Relaxed structures from a DFT study of interstitial C near the interface of SiO2 on the polar faces of 4H-SiC

They can include metastable forms and reference structures, such as a clean host or a free molecule. Learned potentials proposed many of the starting structures, and made any amorphous part.

A periodic cell (C92H8O63Si120), relaxed in r2SCAN:
283
Lattice="11.0972 0 0 -0.4268 11.089 0 -0.8096 0.6209 25.9901" pbc="T T T"
C 4.056 4.628 0.503
C 4.924 1.628 0.646
C 3.167 7.618 0.628
C 7.954 1.03 0.735
C 0.966 5.29 0.726
C 6.153 6.855 0.698
C 8.271 9.018 0.7
C 10.845 0.102 0.759
C 1.88 2.374 0.755
C 10.008 3.04 0.78
C 7.028 3.88 0.774
C 9.177 6.056 0.814
C 0.178 8.279 0.799
C 5.299 9.808 0.779
C 2.312 10.55 0.754
Si 3.619 2.892 1.232
Si 2.749 5.845 1.168
Si 6.59 2.166 1.345
Si 5.734 5.122 1.291
Si 7.849 7.312 1.35
Si 4.874 8.077 1.331
Si 1.89 8.809 1.341
Si 7.028 10.312 1.268
Si 1.454 0.652 1.374
Si 0.6 3.568 1.381
Si 8.732 4.307 1.388
Si -0.23 6.576 1.431
Si 9.978 9.49 1.374
Si 4.028 11.034 1.358
Si 9.628 1.354 1.492
C 2.747 5.836 3.122
C 6.591 2.144 3.231
C 3.616 2.892 3.159
C 5.726 5.104 3.191
C 7.873 7.312 3.231
C 4.876 8.065 3.214
C 1.902 8.798 3.228
C 7.031 10.304 3.188
C 4.031 11.029 3.237
C 1.465 0.661 3.255
C 9.599 1.38 3.326
C 0.615 3.601 3.259
C 8.733 4.348 3.26
C -0.224 6.564 3.284
C 9.997 9.514 3.255
Si 5.307 3.38 3.839
Si 2.337 4.119 3.818
Si 4.446 6.334 3.82
Si 1.494 7.065 3.848
Si 6.589 8.564 3.834
Si 6.168 0.422 3.857
Si 3.182 1.172 3.852
Si 0.207 1.888 3.917
Si 8.295 2.625 3.887
Si 10.443 4.837 3.889
Si 7.436 5.587 3.852
Si 9.58 7.797 3.885
Si 3.604 9.3 3.861
Si 0.616 10.02 3.877
Si 8.724 10.743 3.895
C 5.312 3.376 5.74
C 2.342 4.121 5.73
C 7.442 5.591 5.743
C 4.453 6.338 5.725
C 1.493 7.069 5.744
C 6.59 8.56 5.733
C 6.17 0.412 5.75
C 3.183 1.168 5.755
C 0.2 1.893 5.792
C 8.297 2.627 5.768
C 10.442 4.845 5.767
C 9.585 7.803 5.767
C 3.607 9.299 5.756
C 0.621 10.025 5.771
C 8.724 10.75 5.776
Si 1.481 0.665 6.402
Si 9.579 1.391 6.386
Si 6.586 2.133 6.376
Si 3.612 2.889 6.384
Si 0.639 3.625 6.381
Si 8.728 4.357 6.372
Si 5.729 5.106 6.359
Si 2.762 5.84 6.38
Si -0.216 6.574 6.371
Si 7.865 7.323 6.362
Si 4.885 8.062 6.368
Si 1.907 8.794 6.387
Si 10.01 9.528 6.398
Si 7.016 10.274 6.394
Si 4.036 11.022 6.387
C 8.733 4.357 8.25
C 5.729 5.11 8.242
C -0.211 6.581 8.247
C 7.866 7.332 8.237
C 1.48 0.67 8.291
C 9.579 1.391 8.259
C 6.584 2.126 8.258
C 3.615 2.885 8.283
C 0.646 3.628 8.26
C 2.76 5.84 8.278
C 4.889 8.063 8.263
C 1.908 8.797 8.278
C 10.013 9.535 8.282
C 7.018 10.279 8.285
C 4.036 11.021 8.283
Si 6.996 3.857 8.84
Si 9.165 6.114 8.832
Si 7.876 0.918 8.917
Si 4.885 1.653 8.937
Si 1.911 2.402 8.926
Si 10.041 3.106 8.855
Si 4.036 4.609 8.917
Si 1.054 5.347 8.914
Si 6.168 6.83 8.887
Si 3.19 7.565 8.914
Si 0.199 8.301 8.904
Si 8.3 9.046 8.907
Si 5.312 9.784 8.918
Si 2.333 10.524 8.915
Si -0.662 11.265 8.912
C 10.055 3.096 10.717
C 6.99 3.85 10.691
C 9.167 6.121 10.681
C 7.882 0.925 10.828
C 1.911 2.413 10.833
C 4.041 4.613 10.824
C 1.053 5.347 10.826
C 6.174 6.829 10.781
C 3.196 7.57 10.818
C 0.195 8.298 10.796
C 8.3 9.047 10.803
C 5.315 9.786 10.82
C 2.331 10.528 10.802
C -0.665 11.275 10.806
C 4.884 1.655 10.865
Si 8.736 4.356 11.112
Si 1.476 0.678 11.414
Si 5.776 5.094 11.393
Si -0.256 6.566 11.412
Si 7.887 7.301 11.397
Si 1.899 8.802 11.418
Si 10.017 9.544 11.412
Si 7.024 10.282 11.444
Si 9.59 1.427 11.461
Si 6.61 2.166 11.456
Si 3.605 2.906 11.502
Si 0.607 3.625 11.464
Si 2.767 5.848 11.458
Si 4.91 8.059 11.452
Si 4.028 11.003 11.474
C 8.744 4.342 12.837
C 1.482 0.682 13.272
C 5.821 5.082 13.273
C -0.283 6.542 13.32
C 7.907 7.274 13.295
C 1.884 8.803 13.29
C 10.023 9.562 13.287
C 7.026 10.284 13.332
C 9.587 1.455 13.442
C 6.624 2.18 13.391
C 0.57 3.632 13.419
C 2.788 5.865 13.364
C 4.931 8.052 13.379
C 4.029 10.987 13.392
C 3.588 2.927 13.465
Si 7.64 5.442 13.81
Si 8.359 2.883 13.894
Si 10.199 4.798 13.868
Si 4.56 6.303 13.92
Si 1.429 7.082 13.907
Si 9.595 7.822 13.883
Si 0.629 10.05 13.898
Si 8.731 10.779 13.95
Si 6.175 0.43 13.972
Si 3.173 1.153 13.959
Si 0.229 1.88 13.999
Si 5.352 3.417 13.97
Si 6.662 8.53 13.961
Si 3.578 9.216 13.992
Si 2.252 4.204 14.053
C 8.72 4.41 15.163
H 1.276 7.169 15.354
O 9.513 7.961 15.517
O 0.697 10.224 15.547
O 6.062 0.435 15.589
O 2.975 1.043 15.593
O 5.512 3.631 15.604
O 4.795 6.169 15.552
O 6.962 8.572 15.595
O 3.4 8.907 15.594
O 8.72 10.525 15.584
O 0.433 1.671 15.662
O 2 4.503 15.67
Si 1.548 0.569 16.217
H 8.699 4.452 16.249
Si 8.448 9.017 16.163
Si 5.195 4.925 16.528
H 10.395 1.727 17.135
Si 2.406 5.159 17.108
O 2.449 6.78 17.111
Si 3.193 8.227 17.054
Si 6.211 0.736 17.157
O 7.436 1.776 17.342
O 3.887 4.591 17.419
O 4.869 1.451 17.743
O 6.29 5.282 17.656
O 4.651 8.084 17.711
O 8.633 8.994 17.741
O 1.66 0.474 17.827
O 6.057 10.393 17.879
O 9.999 1.5 17.989
O 2.396 9.269 17.979
O 1.513 4.593 18.335
Si 8.594 2.154 18.405
O 8.738 3.775 18.526
Si 5.58 9.026 18.626
O 8.931 6.497 18.727
O -0.175 8.499 18.826
Si 1.634 10.36 18.871
Si 8.367 7.996 18.995
Si 4.57 2.216 19.146
O 6.746 8.017 19.078
O 3.011 2.613 19.308
Si 5.895 5.041 19.253
O 5.506 3.481 19.4
Si 8.706 5.085 19.491
C 0.054 9.529 19.463
Si 1.896 3.72 19.662
H 4.838 5.925 19.73
O 8.146 1.468 19.805
O 4.778 9.516 19.934
O 0.541 3.011 20.206
O 7.233 5.209 20.152
O 2.504 10.735 20.205
O 5.014 1.154 20.277
O 8.789 8.616 20.432
O 9.821 4.895 20.639
Si 4.084 10.764 20.664
O 2.438 4.684 20.879
Si 9.92 9.655 20.93
Si 8.646 1.223 21.314
Si -0.505 3.631 21.295
O 9.228 11.04 21.389
O 9.517 2.524 21.737
O 1.048 6.732 21.767
O 7.334 0.998 22.249
Si 1.656 5.278 22.176
O -0.324 9.019 22.156
O 4.562 10.651 22.207
O 0.42 4.244 22.5
Si 0.169 7.627 22.791
Si 5.62 11.53 23.081
O 9.953 6.759 23.206
O 2.537 5.537 23.51
O 5.188 1.552 23.842
O 8.817 4.441 24.1
O 1.123 7.913 24.073
O 4.086 3.695 24.218
O 9.755 2.016 24.313
O 5.084 5.979 24.314
O 3.928 8.168 24.269
O 6.67 8.241 24.277
O 2.385 10.108 24.329
O 8.705 10.36 24.333
O 6.162 10.652 24.311
O -0.007 11.221 24.331
O 2.599 1.58 24.37
Si 9.577 5.852 24.479
Si 3.676 5.176 24.608
Si 4.051 2.202 24.756
Si 5.317 7.505 24.82
Si 2.436 8.554 24.771
Si 7.311 9.662 24.839
Si 1.491 11.308 24.903
Si 9.627 11.612 24.885
Si 8.789 3.105 25.045
O 7.434 2.129 25.325
O -0.102 5.647 25.287
O 8.538 6.748 25.354
H 0.989 3.007 25.65
H 6.252 4.49 25.669
H -0.65 8.855 25.694
H 4.457 10.44 25.676

A periodic cell (C92H8O63Si120), relaxed in r2SCAN:
283
Lattice="11.0972 0 0 -0.4268 11.089 0 -0.8096 0.6209 25.9901" pbc="T T T"
C 4.05 4.635 0.504
C 3.164 7.624 0.627
C 7.949 1.037 0.733
C 4.913 1.638 0.655
C 0.962 5.297 0.724
C 6.149 6.861 0.696
C 8.264 9.024 0.698
C 10.842 0.108 0.76
C 1.876 2.381 0.757
C 10.003 3.047 0.779
C 7.023 3.887 0.771
C 9.172 6.062 0.812
C 0.174 8.286 0.797
C 5.295 9.816 0.775
C 2.307 10.556 0.755
Si 3.612 2.9 1.239
Si 2.745 5.852 1.167
Si 6.585 2.173 1.344
Si 5.73 5.128 1.29
Si 7.845 7.318 1.348
Si 4.871 8.085 1.329
Si 1.887 8.815 1.34
Si 7.024 10.318 1.268
Si 1.45 0.659 1.375
Si 0.595 3.576 1.38
Si 8.728 4.313 1.387
Si -0.234 6.582 1.429
Si 9.974 9.496 1.372
Si 4.023 11.04 1.359
Si 9.623 1.361 1.491
C 2.745 5.842 3.12
C 6.589 2.149 3.23
C 3.614 2.899 3.162
C 5.724 5.11 3.189
C 7.871 7.317 3.229
C 4.874 8.071 3.211
C 1.9 8.803 3.227
C 7.029 10.31 3.186
C 4.03 11.034 3.236
C 1.464 0.667 3.254
C 9.597 1.386 3.324
C 0.613 3.607 3.257
C 8.73 4.353 3.258
C -0.226 6.57 3.282
C 9.995 9.519 3.252
Si 5.306 3.386 3.838
Si 2.335 4.125 3.818
Si 4.445 6.34 3.818
Si 1.492 7.07 3.846
Si 6.588 8.569 3.832
Si 6.167 0.427 3.856
Si 3.18 1.177 3.852
Si 0.206 1.894 3.915
Si 8.294 2.63 3.886
Si 10.441 4.842 3.887
Si 7.434 5.593 3.85
Si 9.578 7.802 3.883
Si 3.603 9.305 3.86
Si 0.615 10.025 3.875
Si 8.722 10.749 3.893
C 6.171 0.417 5.748
C 5.314 3.38 5.738
C 2.343 4.125 5.728
C 7.443 5.596 5.741
C 4.455 6.342 5.722
C 1.493 7.073 5.74
C 6.591 8.565 5.731
C 3.185 1.172 5.754
C 0.201 1.897 5.789
C 8.298 2.631 5.765
C 10.443 4.849 5.764
C 9.585 7.807 5.764
C 3.608 9.303 5.753
C 0.622 10.029 5.768
C 8.725 10.755 5.773
Si 1.482 0.669 6.399
Si 9.58 1.395 6.383
Si 6.587 2.138 6.374
Si 3.614 2.893 6.381
Si 0.64 3.629 6.377
Si 8.729 4.361 6.37
Si 5.731 5.111 6.357
Si 2.763 5.844 6.377
Si -0.215 6.579 6.368
Si 7.866 7.328 6.36
Si 4.886 8.066 6.366
Si 1.908 8.798 6.384
Si 10.012 9.532 6.395
Si 7.018 10.278 6.392
Si 4.039 11.026 6.385
C 8.736 4.36 8.246
C 5.733 5.114 8.239
C -0.208 6.585 8.243
C 7.869 7.335 8.236
C 1.484 0.673 8.286
C 9.582 1.394 8.255
C 6.588 2.13 8.257
C 3.62 2.889 8.278
C 0.648 3.631 8.254
C 2.764 5.845 8.273
C 4.892 8.066 8.26
C 1.911 8.799 8.272
C 10.017 9.538 8.278
C 7.022 10.283 8.283
C 4.042 11.023 8.28
Si 6.999 3.861 8.838
Si 9.168 6.116 8.827
Si 7.881 0.921 8.917
Si 4.89 1.656 8.934
Si 1.916 2.405 8.919
Si 10.044 3.109 8.851
Si 4.04 4.613 8.913
Si 1.058 5.35 8.907
Si 6.171 6.833 8.886
Si 3.194 7.569 8.911
Si 0.203 8.304 8.9
Si 8.304 9.049 8.904
Si 5.318 9.786 8.916
Si 2.339 10.525 8.908
Si -0.659 11.269 8.907
C 10.059 3.097 10.712
C 6.994 3.852 10.69
C 9.172 6.122 10.676
C 7.888 0.927 10.828
C 1.919 2.416 10.822
C 4.049 4.617 10.818
C 1.06 5.349 10.814
C 6.177 6.833 10.782
C 3.202 7.572 10.815
C 0.202 8.3 10.791
C 8.308 9.05 10.8
C 5.324 9.786 10.818
C 2.34 10.527 10.792
C -0.658 11.278 10.799
C 4.892 1.656 10.862
Si 8.742 4.357 11.11
Si 1.486 0.679 11.399
Si 5.782 5.098 11.393
Si -0.248 6.566 11.4
Si 7.893 7.303 11.391
Si 1.907 8.805 11.415
Si 10.025 9.548 11.407
Si 7.033 10.284 11.446
Si 9.598 1.428 11.462
Si 6.616 2.168 11.457
Si 3.614 2.911 11.492
Si 0.614 3.628 11.452
Si 2.773 5.849 11.452
Si 4.912 8.062 11.456
Si 4.038 11 11.466
C 8.75 4.341 12.834
C 1.5 0.682 13.247
C 5.828 5.088 13.276
C -0.273 6.539 13.303
C 7.914 7.275 13.286
C 1.892 8.803 13.289
C 10.034 9.565 13.283
C 7.037 10.283 13.337
C 9.601 1.453 13.445
C 6.634 2.181 13.395
C 3.601 2.935 13.448
C 0.577 3.634 13.395
C 2.793 5.865 13.358
C 4.93 8.055 13.394
C 4.043 10.981 13.38
Si 7.651 5.443 13.809
Si 3.195 1.157 13.923
Si 8.375 2.882 13.9
Si 10.209 4.795 13.858
Si 4.561 6.303 13.923
Si 1.433 7.081 13.895
Si 9.609 7.819 13.858
Si 0.641 10.059 13.89
Si 6.183 0.43 13.97
Si 0.253 1.883 13.987
Si 5.363 3.421 13.972
Si 2.254 4.199 14.036
Si 6.668 8.527 13.956
Si 3.574 9.22 14.015
Si 8.745 10.778 13.957
C 8.735 4.414 15.16
H 1.271 7.164 15.342
O 9.536 7.937 15.492
O 0.726 10.246 15.537
O 6.056 0.427 15.588
O 3.046 1.042 15.552
O 0.517 1.694 15.616
O 5.529 3.643 15.607
O 4.779 6.171 15.559
O 6.97 8.548 15.592
O 3.359 8.932 15.633
O 8.733 10.496 15.593
O 1.988 4.488 15.652
Si 8.463 8.978 16.141
Si 1.609 0.604 16.173
H 8.727 4.451 16.247
Si 5.178 4.927 16.534
Si 2.386 5.126 17.094
O 2.433 6.746 17.095
Si 3.104 8.225 17.08
Si 6.207 0.739 17.152
O 7.461 1.732 17.332
O 3.865 4.553 17.404
O 4.884 1.48 17.75
O 6.23 5.33 17.689
O 8.669 8.877 17.712
O 1.825 0.51 17.769
H 10.379 1.133 17.776
O 10.053 2.04 17.845
O 4.549 8.142 17.78
O 6.033 10.393 17.88
O 2.147 9.128 18.035
O 1.493 4.592 18.334
Si 8.568 2.23 18.398
O 8.494 3.833 18.595
Si 5.538 9.057 18.652
O 10.072 10.755 18.698
O 8.909 6.48 18.765
Si 1.591 10.397 18.86
Si 8.317 7.968 18.989
Si 4.552 2.237 19.149
O 6.715 8.057 19.114
O 2.988 2.617 19.308
Si 5.822 5.079 19.282
O 5.481 3.505 19.433
C -0.201 10.281 19.483
Si 8.6 5.106 19.57
Si 1.868 3.718 19.659
H 4.727 5.934 19.727
O 8.194 1.429 19.772
O 4.792 9.546 19.985
O 0.513 3.016 20.212
O 7.129 5.33 20.216
O 2.488 10.689 20.193
O 4.968 1.169 20.285
O 8.955 8.553 20.35
O 9.73 4.854 20.689
Si 4.052 10.782 20.686
O 2.416 4.672 20.883
Si 9.915 9.685 20.982
Si 8.594 1.199 21.314
Si -0.538 3.607 21.31
O 9.047 10.936 21.514
O 9.523 2.459 21.743
O 1.031 6.714 21.763
O -0.282 9.021 22.144
O 7.249 1.066 22.216
Si 1.635 5.26 22.18
O 4.501 10.684 22.235
O 0.392 4.233 22.504
Si 0.175 7.623 22.793
Si 5.587 11.55 23.088
O 9.945 6.776 23.209
O 2.517 5.527 23.512
O 5.176 1.554 23.889
O 8.816 4.446 24.094
O 1.131 7.906 24.071
O 4.077 3.701 24.221
O 9.754 2.023 24.317
O 5.068 5.988 24.309
O 3.927 8.183 24.267
O 6.667 8.244 24.277
O 2.373 10.114 24.328
O 8.708 10.359 24.347
O 6.171 10.656 24.284
O -0.014 11.225 24.328
O 2.584 1.591 24.376
Si 9.572 5.859 24.478
Si 3.663 5.181 24.609
Si 4.031 2.215 24.774
Si 5.312 7.51 24.819
Si 2.435 8.561 24.773
Si 7.307 9.666 24.836
Si 1.482 11.314 24.905
Si 9.623 11.618 24.889
Si 8.786 3.112 25.045
O 7.434 2.134 25.323
O -0.107 5.655 25.285
O 8.53 6.751 25.353
H 0.987 3.014 25.652
H 6.247 4.495 25.666
H -0.654 8.862 25.692
H 4.455 10.449 25.672

A periodic cell (C92H8O63Si120, charge +1, net moment 1 μB), relaxed in r2SCAN:
283
Lattice="11.0972 0 0 -0.4268 11.089 0 -0.8096 0.6209 25.9901" pbc="T T T"
C 4.056 4.634 0.516
C 3.172 7.642 0.636
C 10.837 0.126 0.748
C 7.938 1.054 0.731
C 4.887 1.656 0.715
C 0.97 5.307 0.729
C 6.148 6.869 0.704
C 8.261 9.043 0.68
C 1.871 2.395 0.776
C 10.005 3.055 0.772
C 7.021 3.897 0.776
C 9.18 6.076 0.799
C 0.177 8.296 0.797
C 5.296 9.83 0.774
C 2.298 10.566 0.762
Si 2.75 5.863 1.173
Si 3.598 2.916 1.282
Si 5.732 5.136 1.305
Si 7.848 7.33 1.342
Si 4.876 8.098 1.342
Si 1.885 8.825 1.349
Si 7.022 10.333 1.269
Si 1.445 0.673 1.385
Si 6.578 2.187 1.361
Si 0.593 3.588 1.391
Si 8.728 4.325 1.38
Si -0.231 6.593 1.432
Si 9.974 9.508 1.367
Si 4.015 11.045 1.38
Si 9.616 1.374 1.49
C 2.746 5.85 3.125
C 6.586 2.158 3.24
C 3.605 2.91 3.188
C 5.722 5.117 3.198
C 7.872 7.326 3.223
C 4.874 8.079 3.218
C 1.898 8.81 3.232
C 9.992 9.528 3.247
C 7.027 10.318 3.185
C 4.024 11.036 3.249
C 1.458 0.674 3.26
C 9.593 1.394 3.323
C 0.608 3.617 3.264
C 8.73 4.363 3.252
C -0.227 6.577 3.283
Si 2.328 4.136 3.833
Si 4.443 6.347 3.826
Si 6.588 8.576 3.835
Si 6.164 0.433 3.863
Si 3.174 1.182 3.865
Si 0.201 1.902 3.921
Si 8.292 2.639 3.889
Si 5.302 3.393 3.852
Si 10.437 4.851 3.891
Si 7.434 5.6 3.851
Si 1.491 7.077 3.851
Si 9.577 7.81 3.882
Si 3.6 9.309 3.872
Si 0.611 10.031 3.879
Si 8.72 10.757 3.894
C 5.309 3.384 5.747
C 2.337 4.131 5.738
C 7.44 5.599 5.741
C 4.45 6.345 5.727
C 1.49 7.076 5.745
C 6.589 8.568 5.732
C 6.167 0.419 5.752
C 3.179 1.175 5.762
C 0.196 1.901 5.793
C 8.294 2.636 5.767
C 10.438 4.854 5.768
C 9.583 7.811 5.764
C 3.604 9.305 5.761
C 0.617 10.032 5.771
C 8.722 10.758 5.773
Si 1.477 0.671 6.404
Si 9.576 1.398 6.385
Si 6.584 2.14 6.377
Si 3.608 2.896 6.388
Si 0.634 3.632 6.383
Si 8.725 4.364 6.373
Si 5.728 5.114 6.361
Si 2.759 5.848 6.384
Si -0.219 6.581 6.37
Si 7.864 7.33 6.36
Si 4.883 8.068 6.37
Si 1.904 8.8 6.389
Si 10.008 9.535 6.396
Si 7.014 10.28 6.393
Si 4.034 11.028 6.39
C 8.731 4.36 8.249
C 5.728 5.112 8.243
C -0.212 6.583 8.247
C 7.865 7.333 8.235
C 1.478 0.672 8.292
C 9.577 1.393 8.257
C 6.582 2.128 8.259
C 3.612 2.888 8.286
C 0.643 3.63 8.26
C 2.759 5.843 8.28
C 4.889 8.064 8.264
C 1.907 8.798 8.278
C 10.012 9.537 8.28
C 7.016 10.281 8.283
C 4.035 11.022 8.285
Si 6.994 3.859 8.838
Si 9.164 6.116 8.829
Si 7.875 0.919 8.913
Si 4.883 1.654 8.936
Si 1.909 2.402 8.925
Si 10.04 3.108 8.852
Si 4.035 4.61 8.917
Si 1.053 5.348 8.913
Si 6.168 6.831 8.885
Si 3.19 7.566 8.914
Si 0.198 8.302 8.901
Si 8.298 9.046 8.901
Si 5.311 9.785 8.916
Si 2.331 10.524 8.914
Si -0.664 11.267 8.908
C 10.055 3.095 10.714
C 6.989 3.847 10.69
C 9.168 6.119 10.68
C 7.882 0.921 10.823
C 1.909 2.408 10.834
C 4.042 4.608 10.826
C 1.054 5.341 10.826
C 6.175 6.824 10.78
C 3.198 7.565 10.819
C 0.196 8.294 10.793
C 8.3 9.043 10.797
C 5.314 9.782 10.82
C 2.329 10.523 10.802
C -0.665 11.273 10.802
C 4.883 1.651 10.864
Si 8.736 4.354 11.106
Si 1.474 0.673 11.413
Si 6.61 2.161 11.448
Si 5.776 5.09 11.39
Si -0.253 6.561 11.405
Si 7.888 7.297 11.391
Si 4.913 8.053 11.448
Si 1.901 8.796 11.413
Si 10.017 9.541 11.398
Si 7.025 10.277 11.434
Si 9.59 1.426 11.45
Si 3.604 2.899 11.498
Si 0.606 3.619 11.462
Si 2.768 5.842 11.456
Si 4.026 10.998 11.467
C 8.745 4.338 12.831
C 1.479 0.672 13.276
C 5.822 5.073 13.274
C -0.277 6.533 13.315
C 7.91 7.268 13.294
C 1.89 8.789 13.289
C 10.023 9.555 13.272
C 7.029 10.276 13.325
C 9.588 1.453 13.43
C 6.625 2.169 13.385
C 0.569 3.62 13.425
C 2.789 5.853 13.367
C 4.939 8.04 13.382
C 4.027 10.976 13.389
C 3.587 2.914 13.465
Si 7.641 5.435 13.804
Si 8.359 2.877 13.884
Si 10.2 4.79 13.863
Si 4.561 6.29 13.919
Si 1.432 7.07 13.905
Si 9.603 7.814 13.86
Si 0.629 10.033 13.882
Si 8.736 10.783 13.922
Si 6.174 0.419 13.951
Si 3.169 1.139 13.96
Si 0.224 1.867 14.004
Si 5.352 3.402 13.956
Si 2.253 4.189 14.047
Si 6.67 8.524 13.956
Si 3.585 9.204 13.984
C 8.719 4.405 15.154
H 1.286 7.154 15.356
O 9.54 7.964 15.498
O 0.695 10.18 15.535
O 6.05 0.397 15.574
O 2.962 1.018 15.599
O 5.513 3.6 15.594
O 4.787 6.144 15.561
O 6.989 8.583 15.599
O 3.434 8.882 15.595
O 8.74 10.548 15.564
O 0.407 1.625 15.678
O 2.004 4.473 15.673
Si 8.486 9.037 16.117
Si 1.533 0.524 16.203
H 8.699 4.448 16.238
Si 5.185 4.886 16.515
Si 3.251 8.177 17.037
Si 6.189 0.752 17.119
Si 2.414 5.117 17.106
O 2.5 6.737 17.122
H 10.359 1.49 17.244
O 7.428 1.787 17.277
O 3.89 4.537 17.427
O 4.864 1.504 17.693
O 6.281 5.234 17.652
O 4.71 8.083 17.723
O 8.727 9.014 17.702
O 1.194 11.464 17.817
O 6.044 10.442 17.911
O 2.405 9.177 17.971
O 9.923 1.367 18.101
O 1.502 4.579 18.339
Si 8.555 2.161 18.354
O 8.817 3.759 18.423
O 8.849 6.454 18.445
Si 5.586 9.066 18.645
Si 8.377 7.946 18.846
Si 1.62 10.259 18.827
Si 4.516 2.217 19.107
Si 5.894 5.017 19.247
O 6.815 8.143 19.157
O 2.938 2.545 19.26
Si 8.731 5.099 19.326
O 0.276 9.562 19.399
O 5.428 3.486 19.457
Si 1.85 3.665 19.644
O 7.951 1.653 19.797
H 4.907 5.966 19.751
O 4.766 9.507 19.958
O 7.294 5.152 20.071
O 4.963 1.128 20.207
O 0.451 3.013 20.197
O 9.186 8.307 20.214
O 2.458 10.687 20.16
O 9.907 5.067 20.439
Si -0.707 9.277 20.599
Si 4.022 10.759 20.635
C 9.38 10.847 20.771
O 2.445 4.558 20.89
Si -0.559 3.795 21.216
Si 8.216 1.747 21.354
O 9.275 2.884 21.69
O 8.826 11.421 21.684
O 1.162 6.669 21.763
O -0.073 8.929 22.015
Si 1.699 5.196 22.183
O 4.466 10.715 22.19
O 6.975 1.429 22.278
O 0.359 4.28 22.462
Si 0.294 7.557 22.797
Si 5.476 11.576 23.119
O 10.023 6.772 23.194
O 2.536 5.407 23.536
O 5.05 1.365 24.104
O 8.832 4.468 24.1
O 1.199 7.89 24.08
O 6.29 10.645 24.107
O 9.692 2.004 24.254
O 4.202 3.68 24.262
O 5.057 6.011 24.305
O 3.959 8.242 24.272
O 6.68 8.233 24.288
O 2.362 10.152 24.329
O 8.762 10.32 24.338
O -0.018 11.253 24.305
O 2.511 1.669 24.424
Si 9.605 5.874 24.479
Si 3.701 5.148 24.64
Si 5.315 7.523 24.834
Si 2.469 8.603 24.793
Si 7.339 9.655 24.813
Si 3.971 2.229 24.869
Si 1.465 11.346 24.918
Si 9.619 11.624 24.882
Si 8.78 3.122 25.041
O 7.415 2.158 25.319
O -0.08 5.659 25.287
O 8.573 6.785 25.339
H 0.993 3.037 25.672
H 6.24 4.497 25.672
H -0.647 8.869 25.692
H 4.449 10.469 25.671
